Relaxed crystal structures

Sn8Ge56Cl (P-42m), no spin, relaxed in r2SCAN:
{"group": "P-42m", "cell": {"a": 11.662, "c": 11.637}, "sites": [["Cl", "1a", 0, 0, 0], ["Sn", "2g", 0, 0, 0.2549], ["Sn", "2h", 0.5, 0.5, 0.2502], ["Sn", "4m", 0, 0.5, 0.251], ["Ge", "4n", 0.2543, 0.2543, 0.746], ["Ge", "4n", 0.25, 0.25, 0.2495], ["Ge", "4i", 0.2542, 0, 0], ["Ge", "4j", 0.25, 0.5, 0.5], ["Ge", "4k", 0.2515, 0, 0.5], ["Ge", "4l", 0.2514, 0.5, 0], ["Ge", "4n", 0.1347, 0.1347, 0.8721], ["Ge", "4n", 0.1301, 0.1301, 0.3811], ["Ge", "4n", 0.6278, 0.6278, 0.8789], ["Ge", "4n", 0.6293, 0.6293, 0.3791], ["Ge", "8o", 0.1297, 0.6271, 0.8792], ["Ge", "8o", 0.13, 0.6278, 0.3802]]}

SnGe7 (P-43m), relaxed in BEEF-vdW:
{"group": "P-43m", "cell": {"a": 5.924}, "sites": [["Sn", "1a", 0, 0, 0], ["Ge", "3c", 0, 0.5, 0.5], ["Ge", "4e", 0.2581, 0.2581, 0.2581]]}
